Relaxed surfaces of PCuS (P61)

Miller indices refer to the conventional cell with roughly a = 6.3 Å, c = 17.9 Å. A slab's termination, or an adsorbate's site, needn't be the most stable one. Unless it was free, the lattice is the bulk crystal's, which may come from another functional.

A (0001) slab (12 Cu, 12 P and 12 S atoms), relaxed in r2SCAN+rVV10 with the first 12 atoms held:
36
Lattice="6.2935 0 0 -3.1468 5.4504 0 0 0 29.8744" pbc="T T F"
S 1.004 1.775 13.022
P 4.066 3.717 13.039
S 3.978 0.015 13.17
Cu 5.157 1.914 13.734
P 1.958 0.077 13.752
Cu 2.005 3.621 13.876
S 5.259 1.757 15.998
P -1.186 5.38 16.015
S 1.976 3.453 16.146
P 0.912 1.735 16.728
Cu 0.921 5.423 16.71
Cu 4.16 3.546 16.852
S 3.998 3.782 6.951
S 1.132 2.132 7.127
P 4.24 0.134 7.208
Cu 2.097 0.055 7.708
Cu -1.048 2.021 7.804
P 2.13 3.805 7.855
S 2.035 0.005 10.012
S -1.153 2.025 10.124
P 2.102 3.776 10.117
Cu 1.059 1.903 10.756
P -2.114 3.789 10.78
Cu 4.145 0.105 10.909
P 1 1.665 19.006
S 1.038 5.406 18.997
S 4.234 3.469 19.099
P 5.184 1.666 19.634
Cu 2.005 3.489 19.836
Cu -1.042 5.401 19.977
P -0.872 1.774 21.814
Cu 1.306 1.883 21.915
S 2.308 3.818 22.102
S 2.478 0.069 22.273
Cu -1.816 3.685 22.283
P 4.528 0.118 22.909

A (11-20) slab (48 Cu, 48 P and 48 S atoms), relaxed in r2SCAN+rVV10:
144
Lattice="10.9007 0 0 0 17.8561 0 0 0 25.0641" pbc="T T F"
S 3.791 11.165 6.759
S 10.862 17.132 6.853
S 0.044 5.411 7.11
P 3.796 14.933 7.13
S 3.38 5.441 7.22
P 3.673 17.162 7.243
S 7.164 17.204 7.174
P 10.77 8.952 7.301
P 7.172 3.099 7.445
P 7.118 5.152 7.393
P 0.108 11.17 7.398
S 7.484 11.454 7.375
Cu 0.265 15.171 7.706
Cu 3.564 3.298 7.762
Cu 3.449 9.306 7.793
Cu 10.699 3.374 7.894
Cu 7.322 15.108 7.874
Cu 7.272 9.378 8.019
Cu 9.021 5.91 8.219
Cu 2.227 11.772 8.224
Cu 1.634 17.717 8.175
P 5.482 17.844 8.232
Cu 9.188 17.823 8.175
P 5.378 2.227 8.313
S 8.892 2.242 8.334
P 1.664 6.014 8.253
Cu 5.282 6.012 8.326
Cu 5.234 11.831 8.325
S 2.115 14.137 8.265
S 5.398 14.132 8.287
S 1.682 2.25 8.393
S 9.097 8.202 8.372
P 9.216 11.911 8.431
P 9.275 14.206 8.352
P 1.643 8.249 8.484
S 5.374 8.318 8.534
P 1.719 2.992 10.34
P 9.19 17.142 10.336
S 5.515 17.258 10.28
Cu 5.357 2.936 10.441
S 5.423 5.196 10.446
P 1.651 5.263 10.371
S 9.154 11.196 10.404
Cu 1.948 14.861 10.42
Cu 5.547 14.988 10.374
S 1.82 17.136 10.367
Cu 9.039 3.076 10.454
S 8.883 5.333 10.47
Cu 8.952 8.939 10.496
P 5.505 11.203 10.476
S 1.976 11.33 10.488
P 9.273 14.887 10.47
P 5.358 8.922 10.56
Cu 1.815 9.071 10.564
Cu 7.401 0.005 11.434
Cu 3.653 0.086 11.407
P 10.85 2.247 11.423
S 3.415 2.36 11.435
Cu 3.507 5.917 11.41
P 7.104 5.928 11.448
S 7.479 14.285 11.419
P 0.111 17.846 11.363
S 7.214 2.262 11.546
Cu 10.801 6.068 11.483
S 3.662 8.183 11.508
Cu 7.332 12.015 11.457
S 0.056 14.172 11.472
P 3.791 14.181 11.494
P 7.17 8.192 11.585
Cu 0.033 11.912 11.552
P 3.715 11.916 11.558
S 10.844 8.336 11.659
S 0.057 17.264 13.405
P 7.186 2.988 13.506
Cu 10.868 2.984 13.512
S 3.687 11.19 13.518
P 3.731 17.12 13.479
Cu 3.569 3.087 13.607
S 10.844 5.244 13.592
P 7.11 5.253 13.57
S 3.421 5.357 13.645
Cu 3.5 8.933 13.63
P 0.051 11.175 13.641
S 7.485 11.288 13.629
P 3.797 14.856 13.616
Cu 0.1 14.996 13.581
S 7.238 17.111 13.556
P 10.79 8.918 13.701
Cu 7.248 9.014 13.657
Cu 7.393 14.845 13.654
Cu 9.086 0.142 14.5
P 5.542 17.85 14.504
Cu 1.949 0.011 14.568
P 5.396 2.275 14.588
S 8.925 2.402 14.576
Cu 8.952 5.933 14.644
P 1.627 5.959 14.594
Cu 5.544 11.864 14.623
Cu 1.862 12.004 14.61
S 5.478 14.124 14.618
S 2.018 14.261 14.594
S 1.746 2.268 14.66
Cu 5.353 6.06 14.69
P 1.711 8.214 14.728
S 9.08 8.208 14.697
P 9.182 11.92 14.724
P 9.25 14.191 14.694
S 5.386 8.33 14.785
S 5.527 17.246 16.53
P 1.684 2.983 16.633
P 9.257 17.177 16.58
Cu 5.667 2.903 16.739
P 1.625 5.278 16.712
S 2.009 11.171 16.731
S 9.219 11.178 16.671
Cu 5.619 14.94 16.738
S 1.804 17.13 16.692
Cu 8.674 2.844 16.84
S 5.503 5.204 16.777
S 8.786 5.209 16.799
P 5.419 8.916 16.832
P 5.522 11.155 16.751
Cu 1.879 14.838 16.845
P 9.237 14.942 16.811
Cu 9.266 8.789 16.889
Cu 1.713 8.895 16.889
Cu 3.628 0.45 17.045
Cu 3.579 6.18 17.19
Cu 0.202 12.302 17.171
Cu 7.452 0.377 17.271
Cu 7.337 12.226 17.302
Cu 10.636 6.243 17.358
P 3.728 12.027 17.62
P 10.793 2.242 17.666
S 3.417 2.526 17.69
P 3.783 14.08 17.671
P 0.131 0.024 17.763
P 7.228 8.234 17.821
S 7.521 14.369 17.844
P 7.104 6.004 17.934
S 3.737 8.276 17.89
S 10.857 14.339 17.954
S 0.039 8.204 18.211
S 7.11 2.237 18.305

A (10-11) slab (24 Cu, 24 P and 24 S atoms), relaxed in r2SCAN+rVV10 with the first 25 atoms held:
72
Lattice="6.2935 0 0 3.1468 18.6694 0 0 0 24.0921" pbc="T T F"
P 4.066 2.924 10.532
S 4.317 15.524 10.478
S 7.401 9.101 10.624
Cu 8.427 16.172 10.774
Cu 2.005 3.696 10.869
Cu 5.302 9.901 10.928
S 8.295 18.374 11.332
S 5.462 12.09 11.534
Cu 1.089 0.223 11.565
S 1.976 5.818 11.693
Cu 4.16 6.521 11.809
P 7.482 12.627 11.763
P 7.48 14.836 12.283
S 1.004 2.34 12.385
Cu 5.157 3.062 12.46
Cu 5.372 15.487 12.527
S 4.292 8.66 12.576
Cu 2.058 9.22 12.672
S 2.142 11.434 13.174
S 5.186 17.65 13.197
S 5.259 5.181 13.271
Cu 7.285 18.484 13.392
P 7.206 5.873 13.505
Cu 4.283 12.074 13.514
S 4.182 14.286 14.026
P 4.467 15.895 7.137
S 4.177 3.972 7.156
S 7.344 10.403 7.423
S 4.737 13.69 7.53
S 5.17 0.4 7.921
Cu 8.926 16.882 7.931
Cu 2.282 4.841 7.969
S 2.021 7.013 7.97
P 4.025 7.563 8.183
Cu 5.436 11.299 8.268
Cu 0.761 1.364 8.598
Cu 6.685 13.491 8.623
S 0.777 3.538 8.891
S 7.317 15.675 8.885
P 5.019 4.192 8.951
P 4.093 9.67 9.044
P 5.394 16.531 8.974
P 2.012 10.335 9.183
P 2.158 0.039 9.588
P 4.225 0.752 9.741
P 5.037 6.314 9.768
P 8.4 12.517 9.768
Cu 4.26 13.276 9.757
Cu 7.175 6.928 9.932
S 3.965 1.934 14.097
P 1.942 2.55 14.238
P 7.318 7.978 14.192
P 8.524 14.985 14.22
P 5.245 8.615 14.456
P 8.48 17.19 14.694
P 2.022 4.68 15.045
P 5.481 10.784 14.968
P 4.194 17.977 15.016
Cu 7.447 11.833 15.224
Cu 4.192 5.255 15.359
Cu 5.578 15.102 15.561
Cu 2.412 8.562 15.731
P 0.941 1.406 15.819
S 7.538 14.036 15.787
Cu 5.248 2.419 15.865
S 4.371 7.526 15.937
P 3.989 11.636 16.199
Cu 6.992 17.226 16.208
Cu 6.61 4.48 16.356
S 2.341 10.528 16.715
S 4.931 16.935 16.695
S 4.709 4.075 17.225

A (10-10) slab (24 Cu, 24 P and 24 S atoms), relaxed in r2SCAN+rVV10 with the first 24 atoms held:
72
Lattice="6.2935 0 0 0 17.8561 0 0 0 23.461" pbc="T T F"
S 2.002 2.405 10.585
S 4.317 17.285 10.6
Cu 2.133 0.135 10.694
Cu 4.236 2.968 10.657
Cu 2.011 5.944 10.684
S 4.151 5.232 10.823
S 2.112 8.208 10.84
Cu 4.289 15.015 10.768
P 4.059 8.938 10.863
P 4.188 11.202 10.935
P 2.1 11.914 10.941
P 2.227 14.178 10.865
Cu 0.991 3.111 12.524
P 5.105 5.962 12.52
P 1.186 17.154 12.528
S 5.186 2.256 12.58
S 0.831 5.381 12.583
Cu 0.921 8.92 12.625
S 1.107 11.184 12.616
S 5.462 14.309 12.613
Cu 5.372 17.848 12.571
P 5.107 8.226 12.668
Cu 5.302 12.039 12.672
P 1.188 14.89 12.675
S 4.618 11.237 6.891
S 1.96 2.402 7.034
S 4.099 5.467 7.069
P 4.344 17.149 7.068
S 2.33 14.2 7.235
P 4.295 14.893 7.182
P 2.165 6.17 7.32
P 1.887 8.204 7.258
Cu 3.945 3.321 7.507
Cu 3.742 9.367 7.491
Cu 2.452 0.311 7.591
Cu 2.753 12.003 7.723
P 5.28 2.243 8.822
P 1.044 3.002 8.782
P 5.351 17.849 8.838
P 0.953 5.256 8.886
S 5.277 14.181 8.925
S 1.03 17.115 8.907
Cu 5.195 6.098 8.967
Cu 5.106 11.903 8.991
Cu 1.108 14.857 9.044
S 5.043 8.364 9.091
Cu 0.937 9.08 9.103
S 1.101 11.355 9.158
P 2.086 2.306 14.291
P 4.174 3.011 14.261
P 2.219 0.025 14.357
P 4.127 5.289 14.381
S 2.117 14.187 14.419
S 4.153 17.092 14.359
S 1.979 8.311 14.526
Cu 2.023 6.015 14.556
Cu 4.177 8.9 14.582
S 4.283 11.186 14.553
Cu 2.101 11.923 14.565
Cu 4.315 14.811 14.571
Cu 5.6 0.388 15.536
Cu 0.782 3.444 15.726
Cu 5.821 5.895 15.754
P 5.63 12.123 15.829
Cu 0.703 15.236 15.857
S 5.073 2.474 16.034
S 1.263 17.372 16.135
S 5.34 8.078 16.323
P 0.998 8.846 16.36
P 1.075 11.088 16.42
P 5.241 14.04 16.47
S 1.457 5.288 16.593
